Relaxed surfaces of SiO2 (Im-3m)

Miller indices refer to the conventional cell with roughly a = 8.9 Å. A slab's termination, or an adsorbate's site, needn't be the most stable one. Unless it was free, the lattice is the bulk crystal's, which may come from another functional.

A (111) slab (48 O and 24 Si atoms), relaxed in r2SCAN with the first 30 atoms held:
72
Lattice="12.6423 0 0 6.3211 10.9485 0 0 0 24.0424" pbc="T T F"
O 12.642 4.727 10.497
O 10.415 8.585 10.497
O 14.87 8.585 10.497
Si 11.062 4.562 10.731
Si 14.223 4.562 10.731
Si 9.482 7.299 10.731
Si 15.803 7.299 10.731
Si 11.062 10.036 10.731
Si 14.223 10.036 10.731
O 10.415 6.013 10.964
O 14.87 6.013 10.964
O 12.642 9.871 10.964
O 10.776 3.65 12.021
O 14.509 3.65 12.021
O 8.549 7.508 12.021
O 16.736 7.508 12.021
O 10.415 10.74 12.021
O 14.87 10.74 12.021
O 2.227 1.286 13.078
O 10.415 1.286 13.078
O 6.321 8.377 13.078
Si 3.161 0 13.311
Si 9.482 0 13.311
Si 1.58 2.737 13.311
Si 11.062 2.737 13.311
Si 4.741 8.211 13.311
Si 7.901 8.211 13.311
O 12.642 2.572 13.545
O 8.549 9.663 13.545
O 16.736 9.663 13.545
O 16.742 7.267 6.827
O 8.752 5.162 7.628
O 3.617 2.169 7.807
Si 4.627 6.486 8.023
O 6.196 1.341 8.079
O 4.275 4.838 8.096
O 8.653 2.428 8.187
O 6.299 6.392 8.216
Si 7.669 1.285 8.567
Si 8.981 3.973 8.713
Si 7.699 5.929 8.712
Si 4.688 1.467 8.805
Si 3.658 3.564 8.763
O 4.445 0.016 9.429
O 8.169 0.089 9.431
O 10.415 3.853 9.415
O 8.52 7.116 9.45
O 2.226 3.826 9.45
O 4.155 7.027 9.529
O 7.791 4.539 9.692
O 4.709 2.747 9.821
O 7.934 4.552 14.221
O 4.851 2.76 14.35
O 8.487 0.272 14.513
O 4.122 0.183 14.593
O 2.227 3.446 14.628
O 10.416 3.473 14.592
O 4.474 7.21 14.611
O 8.197 7.283 14.613
Si 7.954 5.832 15.238
Si 4.944 1.37 15.33
Si 3.661 3.326 15.329
Si 8.984 3.735 15.28
Si 4.974 6.014 15.475
O 6.343 0.907 15.826
O 8.368 2.461 15.946
O 3.99 4.871 15.855
Si 8.015 0.813 16.02
O 6.447 5.958 15.963
O 9.025 5.13 16.235
O 3.89 2.137 16.414
O 8.542 0.032 17.215

A (111) slab (48 O and 24 Si atoms), relaxed in r2SCAN with the first 36 atoms held:
72
Lattice="12.6423 0 0 6.3211 10.9485 0 0 0 22.9856" pbc="T T F"
O 6.321 1.077 9.441
O 4.094 4.936 9.441
O 8.549 4.936 9.441
Si 4.741 0.912 9.674
Si 7.901 0.912 9.674
Si 3.161 3.65 9.674
Si 9.482 3.65 9.674
Si 4.741 6.387 9.674
Si 7.901 6.387 9.674
O 4.094 2.364 9.908
O 8.549 2.364 9.908
O 6.321 6.222 9.908
O 4.455 0 10.964
O 8.187 0 10.964
O 2.227 3.858 10.964
O 10.415 3.858 10.964
O 4.094 7.091 10.964
O 8.549 7.091 10.964
O 12.642 4.727 12.021
O 10.415 8.585 12.021
O 14.87 8.585 12.021
Si 11.062 4.562 12.255
Si 14.223 4.562 12.255
Si 9.482 7.299 12.255
Si 15.803 7.299 12.255
Si 11.062 10.036 12.255
Si 14.223 10.036 12.255
O 10.415 6.013 12.488
O 14.87 6.013 12.488
O 12.642 9.871 12.488
O 10.776 3.65 13.545
O 14.509 3.65 13.545
O 8.549 7.508 13.545
O 16.736 7.508 13.545
O 10.415 10.74 13.545
O 14.87 10.74 13.545
O 12.642 2.497 7.275
O 8.484 9.7 7.275
O 16.801 9.7 7.275
Si 2.591 0.228 7.791
Si 10.051 0.228 7.791
Si 1.493 2.13 7.791
Si 11.149 2.13 7.791
Si 5.223 8.59 7.791
Si 7.419 8.59 7.791
O 4.103 0.187 8.353
O 8.539 0.187 8.353
O 2.214 3.46 8.353
O 10.428 3.46 8.353
O 4.432 7.301 8.353
O 8.21 7.301 8.353
O 1.543 0.891 8.91
O 11.099 0.891 8.91
O 6.321 9.166 8.91
O 2.372 1.369 14.69
O 10.27 1.369 14.69
O 6.321 8.21 14.69
O 12.642 2.428 14.937
Si 11.057 2.771 14.877
Si 14.228 2.771 14.877
Si 7.928 8.19 14.877
Si 17.357 8.19 14.877
O 8.424 9.735 14.937
O 16.861 9.735 14.937
Si 9.513 10.936 14.877
Si 15.771 10.936 14.877
O 4.08 0.018 16.201
O 8.562 0.018 16.201
O 2.056 3.525 16.201
O 10.586 3.525 16.201
O 4.296 7.406 16.201
O 8.346 7.406 16.201

A (110) slab (24 O and 12 Si atoms), relaxed in r2SCAN:
36
Lattice="7.7418 0 0 -2.5806 7.299 0 0 0 26.3623" pbc="T T F"
O 0 0 7.988
O 5.222 0.183 9.14
Si 6.766 0.69 9.149
O 6.729 2.315 9.14
O -1.57 4.985 9.145
O -0.062 7.118 9.145
Si -1.607 6.61 9.152
Si 3.872 -0.001 10.034
Si -1.289 3.649 10.034
O 7.74 0.001 10.325
O 3.667 1.278 10.979
O 5.178 3.416 10.979
O -0.01 3.878 10.972
O 1.502 6.015 10.972
O 2.583 3.648 11.198
Si 3.855 2.749 11.591
Si 1.311 4.547 11.587
O 4.001 2.645 13.183
O 1.16 4.654 13.179
Si 3.85 2.752 14.775
Si 1.306 4.55 14.772
O 2.578 3.651 15.164
O 3.659 1.284 15.39
O 5.171 3.421 15.39
O -0.017 3.883 15.383
O 1.494 6.021 15.383
O -2.579 7.298 16.038
Si 3.87 0.001 16.328
Si -1.291 3.65 16.328
O 5.224 0.181 17.218
Si 6.768 0.689 17.211
O 6.731 2.314 17.218
O -1.568 4.984 17.222
Si -1.605 6.609 17.213
O -0.061 7.116 17.222
O 0 0 18.375

A (332) slab (72 O and 36 Si atoms), relaxed in r2SCAN with the first 40 atoms held:
108
Lattice="12.6423 0 0 0 14.8244 0 0 0 24.5926" pbc="T T F"
O 2.227 12.373 10.109
O 10.415 12.373 10.109
O 4.094 9.19 10.672
O 8.549 9.19 10.672
Si 4.741 0.674 10.867
Si 7.901 0.674 10.867
O 4.094 14.029 10.89
O 8.549 14.029 10.89
O 6.321 0.552 11.126
O 1.866 5.391 11.343
O 10.776 5.391 11.343
Si 3.161 12.803 11.343
Si 9.482 12.803 11.343
O 6.321 10.229 11.561
Si 4.741 10.108 11.82
Si 7.901 10.108 11.82
O 4.094 11.577 11.797
O 8.549 11.577 11.797
O 4.094 1.592 12.015
O 8.549 1.592 12.015
O 2.227 13.233 12.578
O 10.415 13.233 12.578
O 2.227 3.247 12.795
O 10.415 3.247 12.795
Si 1.58 4.717 12.773
Si 11.062 4.717 12.773
O 0 4.595 13.031
Si 3.161 2.022 13.249
Si 9.482 2.022 13.249
O 4.455 9.434 13.249
O 8.187 9.434 13.249
O 0 14.272 13.467
O 2.227 0.796 13.703
O 10.415 0.796 13.703
Si 1.58 14.151 13.726
Si 11.062 14.151 13.726
O 2.227 5.635 13.921
O 10.415 5.635 13.921
O 4.094 2.451 14.484
O 8.549 2.451 14.484
O 6.321 7.639 6.915
Si 4.761 7.415 7.318
Si 7.881 7.415 7.318
O 2.189 12.01 7.445
O 10.453 12.01 7.445
O 3.748 3.227 7.466
O 8.895 3.227 7.466
O 4.338 5.899 7.467
O 8.305 5.899 7.467
O 6.321 2.553 8.002
O 4.084 8.516 8.2
O 8.558 8.516 8.2
Si 3.628 4.647 8.283
Si 9.014 4.647 8.283
Si 4.833 2.686 8.605
Si 7.809 2.686 8.605
O 2.169 5.099 8.742
O 10.473 5.099 8.742
Si 1.608 11.561 8.827
Si 11.035 11.561 8.827
O 0 11.594 9.011
O 2.014 9.961 9.15
O 10.628 9.961 9.15
O 4.449 1.376 9.426
O 8.193 1.376 9.426
O 4.649 4.118 9.458
O 7.993 4.118 9.458
Si 3.061 8.852 9.492
Si 9.582 8.852 9.492
O 0 6.241 9.658
O 2.342 7.455 9.831
O 10.3 7.455 9.831
Si 1.572 6.057 9.92
Si 11.071 6.057 9.92
Si 4.749 8.767 14.673
Si 7.893 8.767 14.673
O 3.979 7.37 14.762
O 8.663 7.37 14.762
O 6.321 8.583 14.935
Si 3.261 5.972 15.1
Si 9.382 5.972 15.1
O 1.672 10.707 15.134
O 10.971 10.707 15.134
O 1.872 13.448 15.167
O 10.77 13.448 15.167
O 4.307 4.863 15.443
O 8.335 4.863 15.443
O 6.321 3.23 15.582
Si 4.714 3.263 15.766
Si 7.929 3.263 15.766
O 4.152 9.725 15.851
O 8.49 9.725 15.851
Si 1.488 12.139 15.987
Si 11.155 12.139 15.987
Si 2.693 10.178 16.31
Si 9.949 10.178 16.31
O 2.237 6.308 16.392
O 10.405 6.308 16.392
O 0 12.271 16.591
O 4.132 2.815 17.148
O 8.51 2.815 17.148
O 1.984 8.925 17.125
O 10.659 8.925 17.125
O 2.573 11.598 17.127
O 10.069 11.598 17.127
Si 1.56 7.409 17.274
Si 11.082 7.409 17.274
O 0 7.186 17.678
